Relaxed structures from a DFT study of interstitial H in a stack of amorphous Al2O3 between Mo(110) electrodes with 6.2 more O per nm²

They can include metastable forms and reference structures, such as a clean host or a free molecule. Learned potentials proposed many of the starting structures, and made any amorphous part.

A periodic cell (Al66HMo80O113), relaxed in r2SCAN:
260
Lattice="10.3305 0 0 -0.961 10.8722 0 -0.2995 -0.2662 28.168" pbc="T T T"
Mo 1.621 2.446 0.014
Mo 9.384 2.972 0.024
Mo 6.506 3.822 0.006
Mo 8.808 5.824 0.034
Mo 6.897 1.122 0.114
Mo 4.263 1.674 0.111
Mo 1.066 5.273 0.104
Mo 3.436 9.936 0.063
Mo 0.835 10.609 0.093
Mo 3.588 7.247 0.185
Mo -0.444 9.569 2.13
Mo 7.277 10.174 2.132
Mo 2.951 0.717 2.218
Mo 7.953 2.022 2.217
Mo 2.689 3.44 2.179
Mo 7.702 4.79 2.192
Mo 5.078 5.444 2.248
Mo 2.436 6.144 2.223
Mo -0.214 6.884 2.228
Mo 7.461 7.522 2.171
Mo 4.846 8.172 2.201
Mo 0.303 1.397 2.254
Mo 5.328 2.727 2.255
Mo 0.012 4.08 2.254
Mo 2.161 8.88 2.272
Mo 4.63 10.827 2.257
Mo 9.413 0.375 4.419
Mo 3.902 4.444 4.443
Mo 6.298 6.488 4.415
Mo 1 7.863 4.417
Mo 8.677 8.552 4.438
Mo 6.813 1.046 4.467
Mo 4.152 1.719 4.471
Mo 1.5 2.411 4.45
Mo 9.175 3.116 4.456
Mo 6.547 3.742 4.464
Mo 1.236 5.159 4.455
Mo 8.918 5.816 4.461
Mo 3.647 7.174 4.456
Mo 6.056 9.214 4.46
Mo 3.431 9.882 4.467
Mo 0.763 10.562 4.46
Mo 5.064 5.427 6.634
Mo 7.485 7.554 6.628
Mo -0.452 9.58 6.625
Mo 2.968 0.676 6.719
Mo 0.293 1.415 6.66
Mo 7.993 2.031 6.715
Mo 5.384 2.684 6.684
Mo 2.692 3.411 6.651
Mo 0.029 4.111 6.703
Mo 7.713 4.797 6.684
Mo 2.439 6.123 6.65
Mo -0.233 6.853 6.711
Mo 4.866 8.128 6.699
Mo 2.211 8.83 6.716
Mo 7.241 10.24 6.739
Mo 4.673 10.806 6.799
Mo 3.948 4.255 8.849
Mo 8.827 5.965 8.767
Mo 6.152 6.217 8.791
Mo 0.969 7.934 8.796
Mo 9.677 0.496 8.881
Mo 4.209 1.623 8.864
Mo 1.579 2.37 8.9
Mo 9.224 3.328 8.907
Mo 6.642 3.587 8.937
Mo 1.347 5.138 8.862
Mo 6.024 8.81 8.944
Mo 8.731 8.783 8.907
Mo 0.873 10.565 8.893
Mo 3.552 9.681 8.973
Mo 3.582 7.073 9.062
Mo 6.863 1.137 9.165
O 7.515 7.37 10.049
H 1.869 9.39 9.995
O -0.302 4.995 10.135
O 7.192 10.278 10.126
O 2.624 1.16 10.234
O 1.732 6.668 10.249
O 5.021 0.361 10.275
O -0.047 2.171 10.286
O 2.318 3.861 10.251
O 4.6 5.686 10.26
O 4.554 8.477 10.542
O 6.534 4.189 10.966
Al 0.237 6.535 11.388
O 7.307 1.441 11.461
Al 3.713 0.371 11.607
Al 2.743 3.228 11.816
Al 5.29 5.135 11.842
Al 7.594 7.235 11.822
Al 8.184 -0.055 11.876
Al -0.076 2.162 12.061
Al 7.31 3.062 12.066
O 0.448 8.207 12.116
O 4.013 2.055 12.176
O 8.929 6.199 12.156
O 9.889 0.436 12.253
O 5.922 6.771 12.311
O 8.008 8.904 12.316
Al 4.617 8.133 12.403
O 1.304 10.476 12.403
O 8.999 3.344 12.545
Al -0.379 9.798 12.495
O 3.674 4.586 12.635
O 3.692 9.908 12.625
O 0.89 5.489 12.699
O 3.071 7.304 12.731
Al 2.017 8.828 12.834
O 1.413 2.726 12.888
O 6.074 3.804 13.315
Al 9.566 4.892 13.362
Al 2.485 5.764 13.392
O 6.577 10.53 13.576
Al 4.686 2.651 13.69
Al 7.762 9.303 14.068
Al 4.78 10.439 14.082
O 5.07 8.571 14.156
O 5.618 1.343 14.308
O -0.825 9.608 14.29
O 8.15 5.345 14.414
O 1.735 8.631 14.549
Al 1.732 3.202 14.756
O 0.071 4.069 14.801
O 3.376 2.468 14.878
Al 6.772 4.317 14.919
O 2.255 5.072 15.019
O 7.416 7.928 15.057
O 7.988 3.036 15.431
O -0.184 6.941 15.426
Al 0.165 8.714 15.486
O 5.892 5.838 15.648
Al 8.41 6.577 15.597
O 3.699 10.467 15.578
Al 5.624 7.696 15.652
Al 2.839 9.012 15.874
Al 4.684 1.455 15.971
O 5.558 3.371 16.087
Al 0.809 5.572 16.102
O 0.958 2.303 16.215
Al 9.604 3.161 16.247
O 3.904 7.699 16.343
O 1.379 9.289 16.812
Al 7.111 2.621 16.918
O 6.342 9.108 17.006
O 9.225 9.117 16.999
O 6.169 1.115 17.088
O -0.438 4.709 17.15
Al 5.574 4.945 17.226
O 8.103 6.647 17.32
O 1.716 6.4 17.433
O 3.48 1.365 17.466
O 8.769 2.121 17.589
Al 1.745 1.708 17.661
Al 7.792 8.345 17.68
O 7.121 4.226 17.798
Al 3.568 6.691 17.769
O 3.862 4.811 17.906
Al 5.702 10.492 17.906
Al 0.218 9.572 18.03
O 5.427 6.629 18.106
Al 8.679 5.238 18.488
O 1.15 0.331 18.619
O 4.192 9.907 18.589
Al 4.169 0.487 18.845
O 1.681 2.979 18.924
Al 1.126 6.821 19.066
Al 2.969 4.159 19.245
O 7.567 0.321 19.298
Al 8.487 1.94 19.323
O 2.959 7.578 19.267
O 0.326 8.551 19.438
O -0.527 6.365 19.488
O 7.577 8.199 19.479
Al 6.27 6.856 19.622
O 9.262 3.784 19.702
O 7.456 5.645 19.901
O 2.173 10.345 19.889
O 5.113 1.35 19.975
O 2.045 5.478 20.026
Al 0.445 3.054 20.19
Al 3.385 9.094 20.155
O -0.35 1.427 20.33
O 7.163 2.732 20.284
Al 9.175 7.872 20.381
Al 1.499 -0.137 20.46
O 3.801 3.506 20.652
Al 6.483 0.39 20.793
O 4.926 6.634 20.751
Al 7.741 4.292 20.938
Al 5.455 2.798 21.037
Al 3.155 6.543 20.965
O 4.755 9.643 21.16
O -0.844 9.811 21.28
O 2.603 8.092 21.675
Al 9.5 0.481 21.838
O 2 0.807 21.821
O 1.104 3.536 21.794
O 6.108 4.379 21.861
O 6.924 10.56 21.927
O 6.037 1.523 22.209
Al 2.891 3.787 22.21
O 9.063 7.527 22.177
O 8.87 4.705 22.282
O 8.915 2.109 22.45
O 3.44 5.478 22.408
Al 5.312 5.905 22.426
Al 5.871 9.193 22.464
O 6.254 7.484 22.683
Al -0.36 3.458 22.827
Al -0.994 9.148 23.125
Al 3.001 0.877 23.214
Al 7.376 1.938 23.227
O 3.667 2.574 23.227
Al 8.916 6.135 23.284
Al 2.206 8.529 23.336
O -0.123 0.12 23.479
O 2.834 10.162 23.661
O 0.507 8.558 23.864
O 5.355 9.232 24.175
O 7.097 3.309 24.299
O 0.028 5.779 24.279
O 5.14 5.874 24.317
O 7.926 8.986 24.324
O 0.146 3.014 24.411
O 7.603 6.138 24.439
O 7.395 0.854 24.609
O 2.51 7.292 24.594
Al 6.607 7.694 24.557
Al 0.48 1.25 24.746
O 2.209 1.298 24.763
O 2.562 4.315 24.866
Al 3.488 5.854 25.043
Al 4.123 10.261 24.952
Al 6.451 4.8 25.056
Al 3.537 2.664 25.166
Al 0.688 7.259 25.205
Al 7.526 10.501 25.244
O 4.848 1.131 25.281
Al 0.821 4.449 25.355
Al 6.303 2.143 25.482
O 5.126 3.563 25.737
O 9.907 0.418 25.997
O 6.581 7.747 26.447
O 1.191 5.971 26.451
O -0.373 8.082 26.453
O 4.123 9.439 26.498
O 7.021 4.999 26.809
O 4.056 5.893 26.758
O 7.299 2.317 26.94
O 0.341 3.488 26.853
O 6.753 10.418 26.905
O 2.969 2.642 26.959
Mo 8.378 7.938 27.883
Mo 5.874 6.375 27.968
Mo 5.672 8.94 27.976
Mo 9.368 0.267 28.078
Mo 3.797 4.255 28.163
Mo 0.681 7.538 28.164

A periodic cell (Al66HMo80O113), relaxed in r2SCAN:
260
Lattice="10.3305 0 0 -0.961 10.8722 0 -0.2995 -0.2662 28.168" pbc="T T T"
Mo 1.641 2.411 0.017
Mo 9.406 2.93 0.031
Mo 6.538 3.791 0.036
Mo 8.827 5.786 0.039
Mo 0.994 7.766 0.006
Mo 6.913 1.082 0.126
Mo 4.287 1.639 0.103
Mo 1.074 5.24 0.107
Mo 3.449 9.884 0.076
Mo 0.851 10.572 0.108
Mo 3.601 7.2 0.195
Mo -0.429 9.523 2.145
Mo 7.297 10.123 2.14
Mo 2.967 0.67 2.225
Mo 7.974 1.97 2.235
Mo 2.712 3.387 2.176
Mo 7.726 4.738 2.203
Mo 2.466 6.095 2.227
Mo -0.194 6.832 2.245
Mo 7.481 7.476 2.186
Mo 4.874 8.123 2.212
Mo 0.316 1.35 2.263
Mo 5.347 2.676 2.268
Mo 0.037 4.027 2.264
Mo 5.101 5.398 2.263
Mo 2.182 8.829 2.287
Mo 4.648 10.782 2.268
Mo 6.325 6.431 4.435
Mo 1.028 7.808 4.419
Mo 8.695 8.499 4.45
Mo 9.431 0.325 4.456
Mo 6.841 0.985 4.486
Mo 4.165 1.67 4.482
Mo 1.513 2.356 4.467
Mo 9.198 3.058 4.472
Mo 6.576 3.689 4.487
Mo 3.927 4.388 4.459
Mo 1.269 5.086 4.465
Mo 8.941 5.76 4.473
Mo 3.676 7.117 4.473
Mo 6.078 9.16 4.482
Mo 3.457 9.833 4.47
Mo 0.787 10.512 4.461
Mo -0.404 9.521 6.638
Mo 2.989 0.633 6.713
Mo 0.313 1.33 6.698
Mo 5.397 2.639 6.689
Mo 2.703 3.352 6.679
Mo 0.039 4.036 6.707
Mo 7.763 4.705 6.721
Mo 5.102 5.375 6.66
Mo 2.488 6.052 6.651
Mo -0.178 6.757 6.676
Mo 7.52 7.465 6.66
Mo 4.915 8.084 6.73
Mo 2.267 8.79 6.693
Mo 8.01 1.985 6.758
Mo 7.297 10.167 6.795
Mo 4.697 10.779 6.803
Mo 1.114 7.791 8.743
Mo 4.176 1.582 8.816
Mo 4.014 4.232 8.847
Mo 8.928 5.905 8.799
Mo 6.233 6.185 8.845
Mo 1.484 2.324 8.946
Mo 6.641 3.597 8.915
Mo 1.35 5.076 8.864
Mo 8.986 8.489 8.864
Mo 0.822 10.474 8.932
Mo 9.451 0.353 8.99
Mo 9.387 3.032 8.99
Mo 6.155 8.856 8.985
Mo 3.565 9.644 8.958
Mo 3.665 7.061 9.058
Mo 6.813 1.067 9.175
H 1.896 9.3 9.943
O 7.452 7.465 10.079
O 4.978 0.346 10.243
O 2.595 1.139 10.201
O 2.379 3.831 10.208
O -0.263 4.963 10.182
O 1.812 6.592 10.234
O 4.604 5.69 10.27
O -0.749 9.997 10.281
O 6.869 10.457 10.26
O 4.56 8.473 10.5
O 6.579 4.323 10.934
Al 0.231 6.547 11.365
Al 3.692 0.409 11.606
O 7.093 1.576 11.583
Al 2.721 3.292 11.828
Al -0.087 2.282 11.871
Al 5.291 5.194 11.868
Al 7.573 7.311 11.854
Al 8.065 0.158 11.978
O 0.434 8.218 12.023
O 3.985 2.104 12.148
Al 7.301 3.197 12.07
O 8.907 6.248 12.127
Al -0.477 9.862 12.181
O 9.782 0.616 12.253
O 5.897 6.836 12.325
O 7.972 8.979 12.298
O 1.274 10.495 12.32
Al 4.587 8.195 12.407
O 8.996 3.438 12.492
O 3.654 4.644 12.628
O 3.69 9.965 12.602
O 0.877 5.54 12.7
O 3.045 7.355 12.689
Al 1.942 8.862 12.79
O 1.374 2.798 12.851
O 6.039 3.897 13.297
Al 9.554 4.951 13.353
Al 2.469 5.829 13.39
O 6.555 10.589 13.648
Al 4.667 2.696 13.665
Al 7.802 9.381 14.043
Al 4.753 10.488 14.09
O 5.015 8.621 14.16
O -0.797 9.665 14.186
O 5.587 1.398 14.311
O 8.129 5.406 14.395
O 1.736 8.648 14.508
Al 1.696 3.245 14.73
O 0.047 4.125 14.795
O 3.349 2.523 14.852
Al 6.75 4.384 14.916
O 2.234 5.127 15.011
O 7.401 7.997 15.019
O 7.964 3.101 15.421
O -0.202 6.996 15.407
Al 0.152 8.776 15.395
Al 8.389 6.647 15.573
Al 5.614 7.764 15.639
O 3.666 10.516 15.576
O 5.883 5.9 15.65
Al 2.82 9.043 15.84
Al 4.656 1.506 15.96
O 5.539 3.43 16.08
Al 0.788 5.626 16.091
O 0.94 2.352 16.208
Al 9.586 3.211 16.236
O 3.888 7.745 16.344
O 1.342 9.334 16.756
Al 7.088 2.673 16.906
O 6.314 9.137 16.993
O 9.176 9.177 16.968
O 6.149 1.163 17.081
O -0.45 4.755 17.147
Al 5.559 4.995 17.224
O 8.087 6.694 17.303
O 1.699 6.448 17.428
O 3.469 1.41 17.462
Al 1.731 1.744 17.65
O 8.746 2.165 17.576
Al 7.768 8.387 17.673
O 7.104 4.272 17.8
Al 3.552 6.73 17.759
O 3.843 4.851 17.9
Al 5.687 10.532 17.883
Al 0.181 9.615 17.973
O 5.409 6.666 18.116
Al 8.672 5.287 18.478
O 1.155 0.358 18.611
O 4.19 9.937 18.581
Al 4.164 0.52 18.834
O 1.668 3.009 18.919
Al 1.124 6.867 19.063
Al 2.954 4.19 19.237
O 7.554 0.342 19.285
Al 8.467 1.961 19.307
O 2.944 7.606 19.269
O 0.313 8.647 19.434
O -0.536 6.442 19.474
O 7.555 8.236 19.476
Al 6.259 6.886 19.624
O 9.26 3.83 19.7
O 7.457 5.685 19.907
O 2.198 10.372 19.893
O 5.113 1.37 19.974
O 2.03 5.506 20.029
Al 3.398 9.118 20.138
Al 0.427 3.061 20.178
O 9.94 1.449 20.314
O 7.161 2.761 20.276
Al 9.154 7.929 20.385
Al 0.542 10.648 20.43
O 3.8 3.529 20.64
Al 6.479 0.402 20.787
O 4.914 6.653 20.756
Al 7.747 4.318 20.925
Al 5.459 2.818 21.028
Al 3.143 6.559 20.973
O 4.756 9.651 21.16
O -0.885 9.793 21.28
O 2.591 8.104 21.682
Al 9.504 0.484 21.827
O 1.947 0.739 21.817
O 1.103 3.527 21.787
O 6.109 4.396 21.862
O 6.916 10.574 21.933
O 6.039 1.541 22.204
Al 2.889 3.788 22.195
O 9.06 7.526 22.184
O 8.873 4.704 22.285
O 3.436 5.481 22.416
Al 5.309 5.916 22.42
O 8.922 2.102 22.463
Al 5.869 9.2 22.465
O 6.258 7.49 22.681
Al -0.359 3.455 22.823
Al -1.007 9.139 23.136
Al 2.966 0.858 23.195
Al 7.38 1.925 23.228
O 3.64 2.552 23.208
Al 8.919 6.131 23.286
Al 2.199 8.527 23.345
O -0.145 0.106 23.488
O 2.827 10.161 23.672
O 0.5 8.553 23.879
O 5.346 9.222 24.179
O 7.111 3.295 24.309
O 0.029 5.772 24.291
O 5.148 5.891 24.323
O 7.918 8.969 24.34
O 0.144 3.011 24.41
O 7.605 6.127 24.444
O 7.379 0.839 24.614
O 2.507 7.285 24.606
Al 6.595 7.675 24.555
Al 0.468 1.244 24.742
O 2.198 1.286 24.758
O 2.564 4.304 24.873
Al 3.493 5.843 25.039
Al 4.12 10.256 24.959
Al 6.454 4.788 25.052
Al 3.534 2.646 25.153
Al 0.689 7.248 25.211
Al 7.522 10.491 25.241
O 4.843 1.121 25.309
Al 0.823 4.435 25.355
Al 6.302 2.136 25.486
O 5.117 3.556 25.707
O 9.896 0.419 26.001
O 1.191 5.954 26.466
O 6.586 7.713 26.458
O -0.363 8.067 26.472
O 4.135 9.434 26.511
O 7.029 4.963 26.816
O 4.064 5.861 26.761
O 0.359 3.456 26.857
O 6.766 10.383 26.914
O 7.301 2.284 26.952
O 2.984 2.611 26.961
Mo 8.387 7.901 27.894
Mo 5.881 6.337 27.971
Mo 5.684 8.901 27.985
Mo 9.384 0.232 28.078
Mo 3.84 4.209 28.15

A periodic cell (Al66HMo80O113), relaxed in r2SCAN:
260
Lattice="10.3305 0 0 -0.961 10.8722 0 -0.2995 -0.2662 28.168" pbc="T T T"
Mo 1.641 2.393 0.012
Mo 9.407 2.913 0.03
Mo 6.538 3.774 0.041
Mo 8.825 5.772 0.039
Mo 0.993 7.746 0.008
Mo 6.91 1.066 0.124
Mo 4.28 1.613 0.094
Mo 1.079 5.217 0.108
Mo 3.447 9.856 0.074
Mo 0.845 10.549 0.108
Mo 3.595 7.18 0.198
Mo -0.431 9.5 2.143
Mo 7.295 10.101 2.14
Mo 2.967 0.647 2.219
Mo 7.972 1.947 2.229
Mo 2.713 3.363 2.167
Mo 7.722 4.721 2.201
Mo 2.464 6.074 2.227
Mo -0.199 6.811 2.243
Mo 7.476 7.457 2.187
Mo 4.873 8.1 2.213
Mo 0.316 1.327 2.259
Mo 5.344 2.658 2.264
Mo 0.036 4.006 2.259
Mo 5.095 5.378 2.26
Mo 2.176 8.805 2.292
Mo 4.643 10.759 2.266
Mo 9.426 0.297 4.449
Mo 6.319 6.408 4.444
Mo 1.025 7.786 4.42
Mo 6.84 0.959 4.485
Mo 4.156 1.644 4.478
Mo 1.512 2.322 4.458
Mo 9.194 3.034 4.465
Mo 6.566 3.668 4.472
Mo 3.921 4.365 4.456
Mo 1.272 5.056 4.457
Mo 8.936 5.74 4.464
Mo 3.67 7.098 4.476
Mo 8.685 8.475 4.453
Mo 6.072 9.136 4.483
Mo 3.455 9.807 4.47
Mo 0.779 10.48 4.468
Mo -0.415 9.489 6.644
Mo 2.989 0.61 6.709
Mo 0.313 1.293 6.7
Mo 8.007 1.943 6.742
Mo 5.393 2.623 6.68
Mo 2.701 3.325 6.682
Mo 0.05 3.997 6.675
Mo 7.752 4.671 6.698
Mo 5.1 5.355 6.668
Mo 2.483 6.019 6.656
Mo -0.18 6.735 6.659
Mo 7.501 7.444 6.67
Mo 2.26 8.768 6.691
Mo 4.9 8.058 6.754
Mo 7.286 10.136 6.806
Mo 4.673 10.765 6.791
Mo 8.939 5.745 8.714
Mo 1.123 7.775 8.727
Mo 4.186 1.587 8.816
Mo 4.015 4.231 8.85
Mo 1.503 2.278 8.913
Mo 6.639 3.587 8.865
Mo 1.354 5.042 8.854
Mo 6.279 6.182 8.894
Mo 8.907 8.422 8.899
Mo 0.827 10.4 8.926
Mo 9.45 0.306 8.988
Mo 9.377 2.981 8.98
Mo 6.125 8.875 9.004
Mo 3.512 9.656 8.965
Mo 3.634 7.085 9.075
Mo 6.82 1.03 9.161
H -0.474 7.289 9.923
O -0.321 4.732 10.073
O 7.296 7.607 10.146
O 4.977 0.334 10.239
O 2.602 1.096 10.172
O 2.363 3.799 10.201
O 4.593 5.703 10.27
O 1.745 6.556 10.27
O -0.732 9.973 10.29
O 6.864 10.456 10.291
O 4.515 8.49 10.508
O 6.598 4.387 10.906
Al 0.276 6.667 11.465
Al 3.693 0.432 11.597
O 7.085 1.609 11.577
Al 2.717 3.319 11.831
Al -0.088 2.294 11.854
Al 5.292 5.215 11.865
Al 7.574 7.335 11.881
Al 8.059 0.201 11.988
Al 7.306 3.238 12.03
O 3.985 2.129 12.13
O 8.929 6.258 12.078
O 0.464 8.284 12.126
Al -0.471 9.899 12.206
O 9.781 0.635 12.26
O 8.019 8.983 12.342
O 1.28 10.549 12.334
O 5.894 6.847 12.353
Al 4.587 8.206 12.414
O 8.996 3.452 12.482
O 3.65 4.668 12.628
O 3.686 9.989 12.618
O 0.881 5.561 12.717
O 3.042 7.383 12.717
O 1.367 2.819 12.841
Al 1.98 8.935 12.837
O 6.042 3.919 13.274
Al 9.558 4.955 13.343
Al 2.48 5.85 13.406
Al 4.673 2.711 13.651
O 6.561 10.611 13.652
Al 7.82 9.417 14.067
Al 4.76 10.508 14.1
O 5.024 8.645 14.163
O -0.786 9.725 14.233
O 5.589 1.418 14.306
O 8.133 5.44 14.37
O 1.754 8.699 14.545
Al 1.696 3.259 14.728
O 3.352 2.543 14.838
O 0.047 4.136 14.788
Al 6.753 4.41 14.9
O 2.235 5.142 15.021
O 7.411 8.022 15.026
O 7.968 3.136 15.418
O -0.192 7.023 15.408
Al 0.164 8.807 15.417
O 5.891 5.92 15.645
Al 8.399 6.668 15.569
Al 5.622 7.785 15.64
O 3.683 10.541 15.591
Al 2.833 9.076 15.881
Al 4.664 1.537 15.959
O 5.541 3.451 16.07
Al 0.794 5.649 16.096
O 0.945 2.369 16.209
Al 9.591 3.23 16.233
O 3.898 7.763 16.35
O 1.353 9.353 16.792
Al 7.093 2.699 16.901
O 6.319 9.156 16.992
O 9.181 9.19 16.986
O 6.157 1.189 17.078
O -0.446 4.776 17.141
Al 5.565 5.014 17.22
O 8.09 6.708 17.299
O 1.705 6.467 17.432
O 3.473 1.433 17.461
O 8.75 2.185 17.569
Al 1.733 1.76 17.653
Al 7.767 8.4 17.678
O 7.105 4.29 17.801
Al 3.559 6.744 17.762
O 3.849 4.867 17.901
Al 5.687 10.553 17.877
Al 0.179 9.635 17.992
O 5.416 6.681 18.116
Al 8.676 5.305 18.477
O 1.16 0.378 18.623
O 4.188 9.953 18.568
Al 4.164 0.536 18.832
O 1.668 3.028 18.917
Al 1.132 6.884 19.068
Al 2.957 4.204 19.238
O 7.556 0.354 19.281
Al 8.467 1.973 19.301
O 2.949 7.62 19.269
O -0.532 6.469 19.464
O 7.554 8.249 19.479
O 0.32 8.677 19.461
Al 6.261 6.897 19.629
O 9.264 3.851 19.695
O 7.463 5.701 19.909
O 2.209 10.387 19.898
O 5.12 1.381 19.967
O 2.032 5.521 20.03
Al 3.404 9.13 20.135
Al 0.426 3.071 20.176
O 9.93 1.465 20.313
O 7.164 2.775 20.27
Al 9.151 7.944 20.393
Al 0.55 10.631 20.438
O 3.8 3.537 20.639
Al 6.482 0.41 20.784
O 4.914 6.657 20.755
Al 7.751 4.329 20.922
Al 5.464 2.828 21.023
Al 3.145 6.568 20.979
O 4.763 9.657 21.152
O -0.895 9.799 21.285
O 2.591 8.112 21.684
Al 9.504 0.493 21.827
O 1.939 0.732 21.822
O 1.104 3.531 21.785
O 6.113 4.404 21.859
O 6.914 10.583 21.933
O 6.04 1.55 22.197
Al 2.89 3.791 22.197
O 9.061 7.531 22.187
O 8.876 4.71 22.282
O 3.437 5.485 22.418
Al 5.312 5.92 22.42
O 8.92 2.109 22.467
Al 5.871 9.205 22.464
O 6.26 7.494 22.678
Al -0.358 3.46 22.822
Al -1.01 9.145 23.141
Al 2.961 0.857 23.196
Al 7.377 1.927 23.229
O 3.637 2.551 23.207
Al 8.919 6.135 23.287
Al 2.197 8.529 23.348
O -0.151 0.111 23.49
O 2.826 10.163 23.673
O 0.497 8.556 23.883
O 5.343 9.221 24.175
O 7.104 3.295 24.311
O 0.028 5.773 24.291
O 5.149 5.894 24.322
O 7.914 8.971 24.341
O 0.142 3.014 24.408
O 7.604 6.126 24.442
O 7.369 0.836 24.612
O 2.505 7.285 24.607
Al 6.592 7.674 24.554
Al 0.462 1.247 24.743
O 2.192 1.286 24.757
O 2.562 4.303 24.871
Al 3.492 5.842 25.037
Al 4.119 10.257 24.958
Al 6.452 4.788 25.054
Al 3.529 2.643 25.152
Al 0.689 7.247 25.214
Al 7.515 10.492 25.241
O 4.836 1.12 25.314
Al 0.821 4.433 25.357
Al 6.295 2.135 25.488
O 5.11 3.555 25.71
O 9.886 0.424 25.999
O 1.186 5.947 26.468
O 6.582 7.704 26.455
O -0.361 8.065 26.477
O 4.133 9.432 26.508
O 7.03 4.952 26.814
O 4.063 5.856 26.757
O 0.36 3.442 26.853
O 6.762 10.373 26.912
O 7.297 2.271 26.951
O 2.981 2.597 26.958
Mo 8.383 7.885 27.891
Mo 5.882 6.324 27.971
Mo 5.682 8.888 27.982
Mo 9.384 0.216 28.078
Mo 3.846 4.195 28.134
